Relaxed structures from a DFT study of a free-standing 1.73 nm diameter [111] nanowire of Nb (Im-3m); 37 atoms per repeat

They can include metastable forms, forms that only their symmetry keeps from distorting, and reference structures, such as a clean host or a free molecule. Many lattices were held, and may come from another functional.

A wire (37 Nb atoms), relaxed in PBEsol:
37
Lattice="2.8751 0 0 0 27.3 0 0 -13.65 23.6425" pbc="T F F"
Nb 1.003 5.494 4.991
Nb 1.872 8.156 4.991
Nb 0.081 2.952 5.113
Nb 2.794 10.698 5.113
Nb 0 6.825 7.236
Nb 1.003 1.576 7.254
Nb 1.963 4.188 7.254
Nb 0.912 9.462 7.254
Nb 1.872 12.074 7.254
Nb 0 2.854 9.529
Nb 0.954 5.509 9.542
Nb 1.921 8.141 9.542
Nb 0 10.796 9.529
Nb 1.872 0.245 9.559
Nb 1.003 13.405 9.559
Nb 2.794 -0.921 11.821
Nb 0.912 1.551 11.821
Nb 1.921 4.194 11.821
Nb 0 6.825 11.821
Nb 0.954 9.456 11.821
Nb 1.963 12.099 11.821
Nb 0.081 14.571 11.821
Nb 1.872 0.245 14.084
Nb 0 2.854 14.114
Nb 0.954 5.509 14.1
Nb 1.921 8.141 14.1
Nb 0 10.796 14.114
Nb 1.003 13.405 14.084
Nb 1.003 1.576 16.389
Nb 1.963 4.188 16.389
Nb 0 6.825 16.406
Nb 0.912 9.462 16.389
Nb 1.872 12.074 16.389
Nb 0.081 2.952 18.53
Nb 2.794 10.698 18.529
Nb 1.003 5.494 18.651
Nb 1.872 8.156 18.651

A wire (37 Nb atoms, net moment 0.3 μB), relaxed in r2SCAN:
37
Lattice="2.8751 0 0 0 27.3 0 0 -13.65 23.6425" pbc="T F F"
Nb 1.014 5.477 4.895
Nb 1.861 8.173 4.895
Nb 0.107 2.897 5.017
Nb 2.768 10.754 5.017
Nb 1.013 1.501 7.19
Nb 1.969 4.152 7.19
Nb 0 6.825 7.174
Nb 0.906 9.498 7.19
Nb 1.862 12.149 7.191
Nb 1.862 0.153 9.527
Nb 0 2.8 9.497
Nb 0.956 5.488 9.507
Nb 1.92 8.162 9.508
Nb 0 10.851 9.497
Nb 1.013 13.497 9.526
Nb 2.768 -1.032 11.821
Nb 0.906 1.478 11.821
Nb 1.92 4.153 11.821
Nb 0 6.825 11.821
Nb 0.956 9.497 11.82
Nb 1.969 12.172 11.822
Nb 0.107 14.682 11.821
Nb 1.862 0.153 14.116
Nb 0 2.8 14.145
Nb 0.955 5.489 14.136
Nb 1.919 8.161 14.136
Nb 0 10.85 14.145
Nb 1.014 13.497 14.118
Nb 1.013 1.502 16.453
Nb 1.969 4.152 16.452
Nb 0 6.825 16.469
Nb 0.906 9.499 16.452
Nb 1.861 12.149 16.452
Nb 0.107 2.897 18.625
Nb 2.768 10.753 18.625
Nb 1.013 5.476 18.747
Nb 1.862 8.173 18.748
